Relaxed structures: I4/mcm Mo5Si3(110) on Ibam Ba2ZnSb2(010)

3 cells of Mo5Si3(110) on 2 of Ba2ZnSb2(010), with [1-1-3] along [101]; the film is strained by +2.3% and −1.8% in the plane and −0.2% along its normal. The learned potential PET-MAD placed the film on the substrate, for up to three pairs of terminations. DFT then relaxed up to 6 Å on each side of the interface, with the rest of the substrate held and the rest of the film rigid, and the same atoms of each slab alone.

The interface (32 Ba, 60 Mo, 32 Sb, 36 Si and 16 Zn atoms), relaxed in r2SCAN+rVV10:
176
Lattice="6.9684 7.2047 0 -6.9684 7.2047 0 0 0 53.76" pbc="T T F"
Ba 0.003 5.69 6.905
Ba -3.479 8.738 6.907
Ba 3.49 8.738 6.907
Ba 0.003 12.895 6.905
Sb 0.005 2.134 7.252
Sb -3.48 5.096 7.251
Sb 3.488 5.096 7.251
Sb 0.005 9.339 7.252
Zn -1.739 3.614 8.824
Zn 1.747 3.612 8.822
Zn -1.739 10.819 8.824
Zn 1.747 10.817 8.822
Sb 0.005 5.089 10.341
Sb -3.478 9.333 10.34
Sb 3.49 9.333 10.34
Sb 0.005 12.294 10.341
Ba 0.007 1.453 10.75
Ba -3.482 5.762 10.754
Ba 3.486 5.762 10.754
Ba 0.007 8.658 10.75
Ba 0 5.066 13.921
Ba -3.484 9.344 13.921
Ba 3.484 9.344 13.921
Ba 0 12.271 13.921
Sb 0 1.48 14.295
Sb -3.484 5.725 14.295
Sb 3.484 5.725 14.295
Sb 0 8.684 14.295
Zn -5.226 7.205 15.86
Zn -1.742 7.205 15.86
Zn 1.742 7.205 15.86
Zn 5.226 7.205 15.86
Sb 0 5.725 17.426
Sb -3.484 8.684 17.426
Sb 3.484 8.684 17.426
Sb 0 12.93 17.426
Ba 0 2.139 17.799
Ba -3.484 5.066 17.799
Ba 3.484 5.066 17.799
Ba 0 9.344 17.799
Ba 0 5.741 21.008
Ba -3.484 8.668 21.008
Ba 3.484 8.668 21.008
Ba 0 12.946 21.008
Sb 0 2.123 21.382
Sb -3.484 5.082 21.382
Sb 3.484 5.082 21.382
Sb 0 9.328 21.382
Zn -1.742 3.602 22.947
Zn 1.742 3.602 22.947
Zn -1.742 10.807 22.947
Zn 1.742 10.807 22.947
Sb 0 5.082 24.513
Sb -3.484 9.327 24.513
Sb 3.484 9.328 24.513
Sb 0 12.287 24.513
Ba 0 1.464 24.886
Ba -3.484 5.741 24.886
Ba 3.484 5.741 24.886
Ba 0 8.668 24.886
Ba -0.006 5.133 28.044
Ba -3.47 9.282 28.035
Ba 3.452 9.278 28.038
Ba -0.023 12.302 27.976
Sb 0.001 1.538 28.254
Sb -0.016 8.645 28.331
Sb 3.496 5.643 28.565
Sb -3.526 5.68 28.631
Zn -5.314 7.307 29.974
Zn 5.218 7.328 29.994
Zn -1.776 7.241 30.224
Zn 1.806 7.221 30.184
Ba 0.045 9.653 31.533
Ba -0.068 2.516 31.555
Sb 0.015 5.873 31.954
Sb 0.01 13.543 31.971
Ba 3.7 5.148 32.148
Ba -3.686 5.145 32.179
Sb -3.4 8.715 32.9
Sb 3.455 8.725 32.923
Mo -5.622 7.434 34.404
Mo 5.671 7.432 34.406
Si 0.021 7.542 34.382
Si 0.024 12.125 34.392
Si 0.029 2.643 34.537
Mo -1.25 5.057 34.522
Mo 1.295 5.058 34.517
Mo -1.334 9.846 34.565
Mo 1.369 9.844 34.572
Mo -2.412 2.716 35.317
Mo 2.465 2.715 35.314
Mo -2.416 7.415 35.314
Mo 2.46 7.416 35.316
Mo -4.517 5.054 35.46
Mo 4.567 5.054 35.455
Si -4.604 7.492 36.717
Si 4.651 7.492 36.719
Mo 0.024 1.45 36.78
Mo 0.024 3.847 36.814
Si -2.314 5.055 36.773
Si 2.362 5.054 36.769
Mo 0.023 6.279 36.756
Mo 0.024 8.648 36.795
Si -2.339 9.838 36.778
Si 2.391 9.838 36.779
Mo 0.024 11.077 36.835
Mo 0.024 13.442 36.759
Mo -4.503 5.064 38.05
Mo 4.549 5.066 38.049
Mo -2.429 2.659 38.069
Mo 2.479 2.659 38.066
Mo -2.442 7.454 38.055
Mo 2.491 7.453 38.055
Si 0.026 2.639 39.056
Mo -1.373 5.066 39.141
Mo 1.423 5.067 39.141
Mo -5.542 7.462 39.129
Si 0.025 7.455 39.052
Mo 5.59 7.461 39.131
Mo -1.373 9.856 39.149
Mo 1.42 9.855 39.147
Si 0.024 12.294 39.065
Si -3.461 3.857 40.137
Si 3.508 3.859 40.133
Si -3.46 6.26 40.133
Si 3.507 6.259 40.137
Si -3.461 8.661 40.137
Si 3.508 8.662 40.133
Mo -1.364 2.654 41.134
Mo 1.41 2.656 41.138
Mo -1.364 7.457 41.134
Mo 1.41 7.459 41.138
Mo -1.364 12.261 41.134
Mo 1.41 12.263 41.138
Si 0.025 0.253 41.248
Si 0.025 5.056 41.248
Si 0.025 9.86 41.248
Mo -2.432 5.058 42.174
Mo 2.478 5.056 42.175
Mo -4.49 7.458 42.175
Mo 4.536 7.459 42.174
Mo -2.432 9.861 42.174
Mo 2.478 9.859 42.175
Mo 0.022 1.451 43.516
Si -2.328 2.653 43.525
Si 2.374 2.655 43.526
Mo 0.023 3.857 43.516
Si -4.595 5.057 43.526
Si 4.641 5.055 43.525
Mo 0.022 6.254 43.516
Si -2.328 7.456 43.525
Si 2.374 7.458 43.526
Mo 0.023 8.66 43.516
Mo 0.022 11.058 43.516
Mo 0.023 13.464 43.516
Mo -2.391 5.057 44.894
Mo 2.44 5.057 44.898
Mo -4.529 7.459 44.898
Mo 4.577 7.459 44.894
Mo -2.391 9.86 44.894
Mo 2.44 9.861 44.898
Si 0.025 0.253 45.894
Mo -1.34 2.655 45.873
Mo 1.394 2.651 45.878
Si 0.025 5.056 45.894
Mo -1.34 7.458 45.873
Mo 1.394 7.454 45.878
Si 0.025 9.859 45.894
Mo -1.34 12.261 45.873
Mo 1.394 12.257 45.878
Si -3.453 3.858 46.903
Si 3.508 3.857 46.9
Si -3.46 6.259 46.9
Si 3.516 6.259 46.903
Si -3.453 8.661 46.903
Si 3.508 8.66 46.9

The strained slab of I4/mcm Mo5Si3(110) alone (60 Mo and 36 Si atoms), relaxed in r2SCAN+rVV10:
96
Lattice="6.9684 7.2047 0 -6.9684 7.2047 0 0 0 25.6" pbc="T T F"
Si 0.02 2.667 6.473
Si 0.021 7.471 6.473
Si 0.021 12.274 6.473
Mo -1.231 5.069 6.718
Mo 1.271 5.069 6.718
Mo -5.698 7.471 6.719
Mo 5.736 7.47 6.718
Mo -1.23 9.872 6.719
Mo 1.272 9.873 6.718
Mo -2.384 2.668 7.625
Mo 2.423 2.667 7.625
Mo -4.545 5.069 7.625
Mo 4.585 5.07 7.625
Mo -2.383 7.471 7.625
Mo 2.424 7.471 7.625
Mo 0.02 1.48 8.941
Mo 0.02 3.856 8.941
Si -2.338 5.07 8.916
Si 2.378 5.069 8.916
Mo 0.02 6.283 8.941
Si -4.59 7.471 8.916
Si 4.63 7.471 8.916
Mo 0.02 8.659 8.941
Si -2.338 9.873 8.915
Si 2.378 9.872 8.916
Mo 0.02 11.086 8.941
Mo 0.02 13.462 8.941
Mo -2.438 2.669 10.244
Mo 2.477 2.667 10.245
Mo -4.491 5.069 10.245
Mo 4.53 5.07 10.244
Mo -2.438 7.472 10.244
Mo 2.478 7.471 10.245
Si 0.02 2.667 11.223
Si 0.02 7.471 11.223
Si 0.02 12.274 11.223
Mo -1.388 5.069 11.293
Mo 1.427 5.069 11.292
Mo -5.541 7.471 11.292
Mo 5.58 7.47 11.293
Mo -1.388 9.872 11.293
Mo 1.427 9.872 11.293
Si -3.465 3.869 12.312
Si 3.504 3.87 12.307
Si -3.464 6.272 12.307
Si 3.503 6.27 12.312
Si -3.465 8.672 12.312
Si 3.504 8.673 12.307
Mo -1.368 2.665 13.309
Mo 1.405 2.668 13.312
Mo -1.368 7.469 13.309
Mo 1.406 7.471 13.312
Mo -1.368 12.272 13.309
Mo 1.405 12.274 13.312
Si 0.02 0.265 13.423
Si 0.02 5.068 13.423
Si 0.02 9.871 13.423
Mo -2.436 5.069 14.348
Mo 2.474 5.067 14.35
Mo -4.495 7.469 14.35
Mo 4.532 7.47 14.348
Mo -2.436 9.872 14.348
Mo 2.474 9.871 14.35
Mo 0.018 1.462 15.69
Si -2.332 2.664 15.7
Si 2.369 2.666 15.701
Mo 0.019 3.869 15.691
Si -4.599 5.068 15.701
Si 4.636 5.066 15.7
Mo 0.018 6.266 15.69
Si -2.332 7.468 15.7
Si 2.369 7.47 15.701
Mo 0.019 8.672 15.691
Mo 0.018 11.069 15.69
Mo 0.019 13.475 15.691
Mo -2.396 5.068 17.069
Mo 2.435 5.069 17.073
Mo -4.533 7.47 17.073
Mo 4.573 7.47 17.069
Mo -2.396 9.871 17.069
Mo 2.436 9.872 17.073
Mo -1.344 2.666 18.048
Mo -1.344 7.469 18.048
Mo -1.344 12.272 18.048
Si 0.021 0.264 18.069
Mo 1.39 2.662 18.052
Si 0.021 5.067 18.069
Mo 1.39 7.465 18.052
Si 0.021 9.87 18.069
Mo 1.39 12.269 18.052
Si -3.457 3.869 19.078
Si 3.504 3.868 19.075
Si -3.465 6.27 19.075
Si 3.511 6.271 19.078
Si -3.457 8.672 19.078
Si 3.504 8.672 19.075

The interface (32 Ba, 60 Mo, 32 Sb, 36 Si and 16 Zn atoms), relaxed in r2SCAN+rVV10:
176
Lattice="6.9684 7.2047 0 -6.9684 7.2047 0 0 0 53.76" pbc="T T F"
Ba 0.003 5.69 6.799
Ba -3.479 8.738 6.801
Ba 3.49 8.738 6.801
Ba 0.003 12.895 6.799
Sb 0.005 2.134 7.146
Sb -3.48 5.096 7.145
Sb 3.488 5.096 7.145
Sb 0.005 9.339 7.146
Zn -1.739 3.614 8.718
Zn 1.747 3.612 8.716
Zn -1.739 10.819 8.718
Zn 1.747 10.817 8.716
Sb 0.005 5.089 10.235
Sb -3.478 9.333 10.234
Sb 3.49 9.333 10.234
Sb 0.005 12.294 10.235
Ba 0.007 1.453 10.644
Ba -3.482 5.762 10.648
Ba 3.486 5.762 10.648
Ba 0.007 8.658 10.644
Ba 0 5.066 13.815
Ba -3.484 9.344 13.815
Ba 3.484 9.344 13.815
Ba 0 12.271 13.815
Sb 0 1.48 14.189
Sb -3.484 5.725 14.189
Sb 3.484 5.725 14.189
Sb 0 8.684 14.189
Zn -5.226 7.205 15.754
Zn -1.742 7.205 15.754
Zn 1.742 7.205 15.754
Zn 5.226 7.205 15.754
Sb 0 5.725 17.32
Sb -3.484 8.684 17.32
Sb 3.484 8.684 17.32
Sb 0 12.93 17.32
Ba 0 2.139 17.693
Ba -3.484 5.066 17.693
Ba 3.484 5.066 17.693
Ba 0 9.344 17.693
Ba 0 5.741 20.902
Ba -3.484 8.668 20.902
Ba 3.484 8.668 20.902
Ba 0 12.946 20.902
Sb 0 2.123 21.276
Sb -3.484 5.082 21.276
Sb 3.484 5.082 21.276
Sb 0 9.328 21.276
Zn -1.742 3.602 22.841
Zn 1.742 3.602 22.841
Zn -1.742 10.807 22.841
Zn 1.742 10.807 22.841
Sb 0 5.082 24.407
Sb -3.484 9.327 24.407
Sb 3.484 9.328 24.407
Sb 0 12.287 24.407
Ba 0 1.464 24.78
Ba -3.484 5.741 24.78
Ba 3.484 5.741 24.78
Ba 0 8.668 24.78
Ba 3.449 9.275 27.931
Ba 0.033 12.242 27.941
Ba -0.02 5.049 28.003
Ba -3.47 9.268 28.036
Sb -3.457 5.653 28.268
Sb -0.024 8.656 28.288
Sb 0.006 1.411 28.354
Sb 3.466 5.676 28.377
Zn 5.216 7.137 29.885
Zn 1.628 7.179 29.927
Zn -5.096 7.098 29.959
Zn -1.751 7.157 29.973
Sb 3.399 8.653 31.52
Sb 0.113 12.809 31.5
Ba -0.067 1.983 31.699
Ba -3.279 4.81 31.661
Sb 0.002 5.819 31.673
Sb -3.48 8.439 31.738
Ba -0.145 9.424 31.712
Ba 3.503 5.15 31.795
Si -5.323 5.973 33.739
Si 1.932 8.053 33.735
Si 1.838 3.348 33.8
Mo -0.208 6.923 34.491
Mo -3.159 7.086 34.51
Si -1.67 4.616 34.598
Si 5.306 7.008 34.605
Si -1.675 9.361 34.619
Mo 3.958 9.385 34.596
Mo -0.348 11.815 34.64
Mo -0.308 2.249 34.819
Mo 3.946 4.524 34.822
Mo -4.139 4.552 35.528
Mo 0.786 9.444 35.547
Mo 0.807 4.694 35.642
Mo 2.897 6.886 35.635
Mo -6.235 7.112 35.664
Mo -4.135 9.295 35.668
Mo -1.676 5.785 36.944
Si -3.99 6.934 36.944
Si 0.655 7.039 36.932
Si 2.964 9.414 36.928
Si 0.673 11.781 36.945
Si 0.681 2.233 37.049
Mo -1.665 3.412 36.966
Si 2.949 4.562 37.047
Mo 5.33 5.801 36.983
Mo -1.658 8.197 36.952
Mo 5.264 8.187 36.985
Mo -1.677 10.574 36.98
Mo -4.138 4.593 38.268
Mo 0.761 4.615 38.312
Mo -6.184 6.995 38.307
Mo 2.839 6.995 38.3
Mo -4.098 9.371 38.326
Mo 0.803 9.39 38.266
Si -1.689 4.605 39.245
Si 5.295 6.994 39.26
Si -1.647 9.376 39.25
Mo -0.281 2.187 39.354
Mo 3.909 4.594 39.355
Mo -3.06 6.995 39.355
Mo -0.281 6.99 39.354
Mo 3.909 9.397 39.355
Mo -0.281 11.793 39.354
Si 1.812 3.392 40.358
Si -5.157 5.793 40.358
Si 1.813 5.795 40.353
Si -5.156 8.196 40.353
Si 1.812 8.195 40.358
Si 1.813 10.598 40.353
Mo -3.059 4.59 41.354
Mo -0.286 4.592 41.358
Mo 3.909 6.992 41.354
Mo 6.683 6.994 41.358
Mo -3.059 9.393 41.354
Mo -0.286 9.395 41.358
Si -1.671 2.189 41.468
Si -1.671 6.992 41.468
Si -1.671 11.795 41.468
Mo 0.785 2.19 42.404
Mo 2.839 4.592 42.402
Mo -4.129 6.993 42.402
Mo 0.785 6.993 42.404
Mo 2.84 9.395 42.402
Mo 0.785 11.796 42.404
Mo -1.679 3.382 43.737
Si -4.021 4.561 43.736
Si 0.674 4.619 43.734
Mo -1.669 5.798 43.739
Mo 5.29 5.784 43.737
Si -6.294 7.021 43.734
Si 2.947 6.962 43.736
Mo -1.679 8.185 43.737
Mo 5.3 8.2 43.739
Si -4.021 9.364 43.736
Si 0.675 9.422 43.734
Mo -1.669 10.601 43.739
Mo 0.756 2.276 45.109
Mo 2.869 4.511 45.104
Mo -4.099 6.912 45.104
Mo 0.756 7.08 45.109
Mo 2.869 9.314 45.104
Mo 0.756 11.883 45.109
Mo -3.055 4.554 46.039
Mo -0.273 4.623 46.042
Mo 3.914 6.956 46.039
Mo 6.695 7.025 46.042
Mo -3.055 9.357 46.039
Mo -0.273 9.426 46.042
Si -1.669 2.19 46.096
Si -1.669 6.993 46.096
Si -1.67 11.796 46.096
Si 1.815 5.796 46.987
Si -5.153 8.197 46.987
Si 1.815 10.599 46.987

The strained slab of I4/mcm Mo5Si3(110) alone (60 Mo and 36 Si atoms), relaxed in r2SCAN+rVV10:
96
Lattice="6.9684 7.2047 0 -6.9684 7.2047 0 0 0 26.88" pbc="T T F"
Si 1.832 3.36 6.804
Si -5.137 5.762 6.804
Si 1.832 8.163 6.804
Si -1.653 4.56 7.633
Si 5.316 6.962 7.633
Si -1.653 9.363 7.633
Mo -0.234 2.198 7.79
Mo 3.898 4.52 7.791
Mo -3.071 6.921 7.791
Mo -0.234 7.001 7.79
Mo 3.898 9.323 7.791
Mo -0.234 11.804 7.79
Mo -4.116 4.45 8.691
Mo 0.81 4.67 8.691
Mo 2.852 6.852 8.691
Mo -6.158 7.071 8.691
Mo -4.116 9.253 8.691
Mo 0.81 9.473 8.691
Mo -1.635 3.379 10.039
Mo -1.672 5.741 10.039
Mo 5.334 5.781 10.039
Mo 5.296 8.142 10.039
Mo -1.635 8.182 10.039
Mo -1.672 10.544 10.039
Si 0.676 2.185 10.075
Si 2.985 4.533 10.075
Si -3.983 6.935 10.075
Si 0.676 6.988 10.075
Si 2.985 9.336 10.075
Si 0.676 11.792 10.075
Mo -4.106 4.552 11.368
Mo 0.799 4.568 11.368
Mo -6.169 6.97 11.368
Mo 2.862 6.954 11.368
Mo -4.106 9.355 11.368
Mo 0.799 9.372 11.368
Si -1.653 4.56 12.332
Si 5.315 6.961 12.332
Si -1.653 9.363 12.332
Mo -0.264 2.156 12.436
Mo 3.926 4.562 12.437
Mo -3.042 6.964 12.437
Mo -0.264 6.959 12.436
Mo 3.926 9.366 12.437
Mo -0.264 11.762 12.436
Si 1.829 3.36 13.44
Si -5.139 5.762 13.44
Si 1.83 5.763 13.435
Si -5.138 8.165 13.435
Si 1.829 8.164 13.44
Si 1.83 10.566 13.435
Mo -3.042 4.559 14.436
Mo -0.268 4.561 14.44
Mo 3.927 6.96 14.436
Mo 6.7 6.962 14.44
Mo -3.042 9.362 14.436
Mo -0.268 9.364 14.44
Si -1.653 2.158 14.55
Si -1.653 6.961 14.55
Si -1.653 11.764 14.55
Mo 0.803 2.159 15.486
Mo 2.857 4.561 15.484
Mo -4.111 6.962 15.484
Mo 0.803 6.962 15.486
Mo 2.857 9.364 15.484
Mo 0.803 11.765 15.486
Mo -1.661 3.351 16.819
Si -4.003 4.529 16.818
Si 0.692 4.588 16.816
Mo -1.651 5.767 16.821
Mo 5.307 5.753 16.819
Si 2.965 6.931 16.818
Si -6.276 6.989 16.816
Mo -1.661 8.154 16.819
Mo 5.317 8.168 16.821
Si -4.003 9.332 16.818
Si 0.692 9.391 16.816
Mo -1.651 10.57 16.821
Mo 0.774 2.245 18.191
Mo 2.887 4.479 18.186
Mo -4.082 6.881 18.186
Mo 0.774 7.048 18.191
Mo 2.887 9.282 18.186
Mo 0.774 11.851 18.191
Mo -3.037 4.523 19.121
Mo -0.256 4.592 19.124
Mo 3.931 6.924 19.121
Mo 6.713 6.993 19.124
Mo -3.037 9.326 19.121
Mo -0.256 9.395 19.124
Si -1.652 2.159 19.178
Si -1.652 6.962 19.178
Si -1.652 11.765 19.178
Si 1.833 5.765 20.069
Si -5.136 8.166 20.069
Si 1.833 10.568 20.069

The interface (32 Ba, 60 Mo, 32 Sb, 36 Si and 16 Zn atoms), relaxed in r2SCAN+rVV10:
176
Lattice="6.9684 7.2047 0 -6.9684 7.2047 0 0 0 53.76" pbc="T T F"
Ba 0.003 5.69 7.018
Ba -3.479 8.738 7.02
Ba 3.49 8.738 7.02
Ba 0.003 12.895 7.018
Sb 0.005 2.134 7.365
Sb -3.48 5.096 7.364
Sb 3.488 5.096 7.364
Sb 0.005 9.339 7.365
Zn -1.739 3.614 8.937
Zn 1.747 3.612 8.935
Zn -1.739 10.819 8.937
Zn 1.747 10.817 8.935
Sb 0.005 5.089 10.454
Sb -3.478 9.333 10.453
Sb 3.49 9.333 10.453
Sb 0.005 12.294 10.454
Ba 0.007 1.453 10.864
Ba -3.482 5.762 10.867
Ba 3.486 5.762 10.867
Ba 0.007 8.658 10.864
Ba 0 5.066 14.035
Ba -3.484 9.344 14.035
Ba 3.484 9.344 14.035
Ba 0 12.271 14.035
Sb 0 1.48 14.408
Sb -3.484 5.725 14.408
Sb 3.484 5.725 14.408
Sb 0 8.684 14.408
Zn -5.226 7.205 15.974
Zn -1.742 7.205 15.974
Zn 1.742 7.205 15.974
Zn 5.226 7.205 15.974
Sb 0 5.725 17.539
Sb -3.484 8.684 17.539
Sb 3.484 8.684 17.539
Sb 0 12.93 17.539
Ba 0 2.139 17.913
Ba -3.484 5.066 17.913
Ba 3.484 5.066 17.913
Ba 0 9.344 17.913
Ba 0 5.741 21.122
Ba -3.484 8.668 21.122
Ba 3.484 8.668 21.122
Ba 0 12.946 21.122
Sb 0 2.123 21.495
Sb -3.484 5.082 21.495
Sb 3.484 5.082 21.495
Sb 0 9.328 21.495
Zn -1.742 3.602 23.06
Zn 1.742 3.602 23.06
Zn -1.742 10.807 23.06
Zn 1.742 10.807 23.06
Sb 0 5.082 24.626
Sb -3.484 9.327 24.626
Sb 3.484 9.328 24.626
Sb 0 12.287 24.626
Ba 0 1.464 24.999
Ba -3.484 5.741 24.999
Ba 3.484 5.741 24.999
Ba 0 8.668 24.999
Ba 0.018 5.078 28.216
Ba -3.53 9.312 28.217
Ba 3.456 9.299 28.173
Ba 0.01 12.275 28.155
Sb -3.48 5.705 28.533
Sb -0.013 8.657 28.521
Sb -0.055 1.482 28.553
Sb 3.505 5.692 28.576
Zn 5.208 7.183 30.134
Zn -5.288 7.21 30.152
Zn -1.778 7.203 30.153
Zn 1.769 7.173 30.185
Sb 0.093 5.76 31.814
Sb -3.635 8.619 31.796
Ba -0.23 9.459 31.846
Sb 0.087 12.986 31.769
Ba -3.347 4.943 31.891
Sb 3.356 8.539 31.887
Ba -0.279 2.224 32.04
Ba 3.679 4.95 32.079
Si -5.391 6.026 34.23
Si 1.486 6.032 34.203
Si -5.188 8.418 34.226
Si 1.641 3.616 34.263
Si 1.67 8.44 34.252
Si 1.637 10.831 34.25
Si -1.877 2.439 35.186
Mo -0.58 4.814 35.249
Si -1.85 7.223 35.188
Mo 3.772 7.231 35.152
Mo 6.471 7.246 35.213
Si -1.818 12.033 35.195
Mo -3.249 4.844 35.29
Mo -3.115 9.638 35.251
Mo -0.459 9.62 35.286
Mo 0.558 2.421 36.222
Mo 2.715 4.836 36.212
Mo 2.704 9.631 36.242
Mo 0.566 12.033 36.24
Mo -4.25 7.242 36.255
Mo 0.556 7.213 36.252
Mo -1.84 3.609 37.582
Si -4.189 4.816 37.603
Si 0.493 4.816 37.568
Mo -1.85 6.035 37.587
Mo 5.118 6.019 37.565
Si -6.488 7.224 37.568
Si 2.799 7.231 37.552
Mo -1.845 8.42 37.583
Mo 5.121 8.438 37.56
Si -4.191 9.642 37.57
Si 0.49 9.641 37.599
Mo -1.858 10.848 37.583
Mo 0.616 2.419 38.92
Mo 2.655 4.836 38.913
Mo -4.319 7.234 38.921
Mo 0.627 7.224 38.917
Mo 2.65 9.623 38.928
Mo 0.619 12.037 38.929
Si -1.85 2.426 39.859
Si -1.85 7.229 39.859
Si -1.85 12.033 39.859
Mo -3.238 4.829 39.971
Mo -0.459 4.824 39.971
Mo 3.731 7.231 39.971
Mo 6.509 7.226 39.971
Mo -3.238 9.633 39.971
Mo -0.459 9.628 39.971
Si 1.635 3.629 40.969
Si -5.334 6.03 40.969
Si 1.634 6.029 40.974
Si -5.335 8.43 40.974
Si 1.635 8.432 40.969
Si 1.634 10.832 40.974
Mo -0.458 2.426 41.973
Si -1.848 4.829 42.049
Mo 3.729 4.829 41.972
Mo -3.239 7.23 41.972
Mo -0.458 7.229 41.973
Si 5.12 7.23 42.049
Si -1.848 9.632 42.049
Mo 3.729 9.632 41.972
Mo -0.458 12.032 41.973
Mo -4.296 4.829 43.022
Mo 0.599 4.826 43.024
Mo -6.37 7.228 43.024
Mo 2.672 7.231 43.022
Mo -4.296 9.632 43.022
Mo 0.599 9.629 43.024
Mo -1.851 3.635 44.339
Mo -1.849 6.021 44.339
Mo 5.118 6.037 44.339
Mo -1.851 8.438 44.339
Mo 5.119 8.422 44.339
Mo -1.849 10.824 44.339
Si 0.517 2.427 44.356
Si 2.753 4.827 44.358
Si -4.215 7.228 44.358
Si 0.517 7.23 44.356
Si 2.753 9.63 44.358
Si 0.517 12.033 44.356
Mo -4.221 4.829 45.675
Mo 0.526 4.826 45.675
Mo -6.442 7.227 45.675
Mo 2.747 7.23 45.675
Mo -4.221 9.632 45.675
Mo 0.526 9.629 45.675
Mo -0.609 2.424 46.548
Mo 3.886 4.825 46.548
Mo -3.082 7.227 46.548
Mo -0.609 7.227 46.548
Mo 3.886 9.628 46.548
Mo -0.609 12.03 46.548
Si -1.845 4.824 46.758
Si 5.123 7.225 46.758
Si -1.845 9.627 46.758

The strained slab of I4/mcm Mo5Si3(110) alone (60 Mo and 36 Si atoms), relaxed in r2SCAN+rVV10:
96
Lattice="6.9684 7.2047 0 -6.9684 7.2047 0 0 0 25.6" pbc="T T F"
Si 1.63 3.629 6.564
Si -5.338 6.031 6.564
Si 1.63 6.031 6.564
Si -5.338 8.433 6.564
Si 1.631 8.432 6.564
Si 1.63 10.834 6.564
Si -1.854 2.428 7.485
Si -1.854 7.232 7.485
Si -1.854 12.035 7.485
Mo -3.208 4.83 7.577
Mo -0.5 4.83 7.577
Mo 3.76 7.232 7.577
Mo 6.469 7.232 7.577
Mo -3.208 9.633 7.577
Mo -0.5 9.633 7.577
Mo 0.557 2.428 8.555
Mo 2.703 4.83 8.555
Mo -4.266 7.232 8.555
Mo 0.557 7.231 8.555
Mo 2.703 9.634 8.555
Mo 0.557 12.035 8.556
Mo -1.854 3.611 9.895
Si -4.187 4.83 9.9
Si 0.478 4.83 9.899
Mo -1.855 6.05 9.895
Mo 5.114 6.012 9.895
Si -6.491 7.232 9.899
Si 2.782 7.232 9.9
Mo -1.854 8.414 9.895
Mo 5.114 8.451 9.895
Si -4.187 9.634 9.9
Si 0.478 9.633 9.899
Mo -1.855 10.853 9.895
Mo 0.618 2.428 11.233
Mo 2.642 4.832 11.234
Mo -4.327 7.233 11.234
Mo 0.618 7.231 11.233
Mo 2.642 9.635 11.234
Mo 0.618 12.034 11.233
Si -1.855 2.429 12.179
Si -1.855 7.232 12.179
Si -1.855 12.035 12.179
Mo -3.243 4.832 12.291
Mo -0.465 4.827 12.29
Mo 3.725 7.234 12.291
Mo 6.504 7.229 12.29
Mo -3.243 9.635 12.291
Mo -0.465 9.63 12.29
Si 1.629 3.631 13.289
Si -5.339 6.033 13.289
Si 1.628 6.032 13.294
Si -5.34 8.433 13.294
Si 1.629 8.435 13.289
Si 1.628 10.835 13.294
Mo -0.464 2.428 14.293
Mo 3.724 4.831 14.292
Mo -3.245 7.233 14.292
Mo -0.464 7.231 14.293
Mo 3.724 9.635 14.292
Mo -0.464 12.035 14.293
Si -1.854 4.831 14.368
Si 5.114 7.233 14.368
Si -1.854 9.634 14.368
Mo -4.301 4.832 15.342
Mo 0.593 4.829 15.344
Mo -6.375 7.231 15.344
Mo 2.667 7.233 15.342
Mo -4.301 9.635 15.342
Mo 0.593 9.632 15.344
Si 0.511 2.429 16.675
Mo -1.856 3.638 16.659
Si 2.747 4.829 16.677
Mo -1.855 6.024 16.659
Mo 5.112 6.04 16.659
Si -4.221 7.231 16.677
Si 0.511 7.233 16.675
Mo -1.856 8.441 16.659
Mo 5.114 8.425 16.659
Si 2.747 9.633 16.677
Mo -1.855 10.827 16.659
Si 0.511 12.036 16.675
Mo -4.227 4.831 17.994
Mo 0.521 4.829 17.995
Mo -6.448 7.23 17.995
Mo 2.741 7.233 17.994
Mo -4.227 9.634 17.994
Mo 0.521 9.632 17.995
Mo -0.615 2.427 18.867
Mo 3.881 4.828 18.868
Mo -3.087 7.229 18.868
Mo -0.614 7.23 18.867
Mo 3.881 9.631 18.868
Mo -0.614 12.033 18.867
Si -1.851 4.826 19.078
Si 5.117 7.228 19.078
Si -1.851 9.629 19.078
